Relaxed structures: Im-3m Na(100) on Fm-3m Co2FeGa(100)

1 cell of Na(100) on 1 of Co2FeGa(100), with [010] along [011]; the film is strained by −4.5% and −4.5% in the plane and +7.6% along its normal. The learned potential PET-MAD placed the film on the substrate, for up to three pairs of terminations. DFT then relaxed up to 6 Å on each side of the interface, with the rest of the substrate held and the rest of the film rigid, and the same atoms of each slab alone.

The interface (Co10Fe5Ga5Na6), relaxed in r2SCAN+rVV10:
26
Lattice="3.9973 0 0 0 3.9973 0 0 0 40.32" pbc="T T F"
Ga 0 0 7.448
Fe 1.999 1.999 7.448
Co 1.999 0 8.861
Co 0 1.999 8.861
Fe 0 0 10.275
Ga 1.999 1.999 10.275
Co 1.999 0 11.688
Co 0 1.999 11.688
Ga 0 0 13.101
Fe 1.999 1.999 13.101
Co 1.999 0 14.514
Co 0 1.999 14.514
Ga 1.998 1.999 15.909
Fe 3.997 3.997 15.917
Co 1.998 0 17.34
Co 0 1.998 17.34
Fe 1.998 1.999 18.7
Ga 3.997 0 18.774
Co 3.996 2 20.25
Co 1.999 3.997 20.25
Na 0.005 0.004 22.344
Na 2.01 2.008 23.914
Na 0.032 0.022 26.224
Na 2.041 2.03 28.508
Na 0.034 0.019 30.746
Na 2.035 2.021 33.017

The strained slab of Im-3m Na(100) alone (Na6), relaxed in r2SCAN+rVV10:
6
Lattice="3.9973 0 0 0 3.9973 0 0 0 25.6" pbc="T T F"
Na 0.042 0.027 7.175
Na 2.039 2.027 9.403
Na 0.04 0.031 11.67
Na 2.039 2.032 13.936
Na 0.032 0.022 16.174
Na 2.033 2.023 18.445

The interface (Co10Fe5Ga5Na6), relaxed in r2SCAN+rVV10:
26
Lattice="3.9973 0 0 0 3.9973 0 0 0 40.32" pbc="T T F"
Co 1.999 0 7.178
Co 0 1.999 7.178
Fe 0 0 8.592
Ga 1.999 1.999 8.592
Co 1.999 0 10.005
Co 0 1.999 10.005
Ga 0 0 11.418
Fe 1.999 1.999 11.418
Co 1.999 0 12.831
Co 0 1.999 12.831
Fe 0 0 14.245
Ga 1.999 1.999 14.245
Co 1.999 0 15.677
Co 0 1.999 15.675
Ga 0 0 17.07
Fe 1.999 1.998 17.073
Co 0.001 1.999 18.549
Co 1.999 3.996 18.562
Fe 0 0 19.831
Ga 1.999 1.998 19.998
Na 2 3.996 22.441
Na 0.002 1.999 24.782
Na 2 3.995 27.254
Na 0.002 1.996 29.675
Na 1.992 3.983 31.913
Na 3.992 1.987 34.184
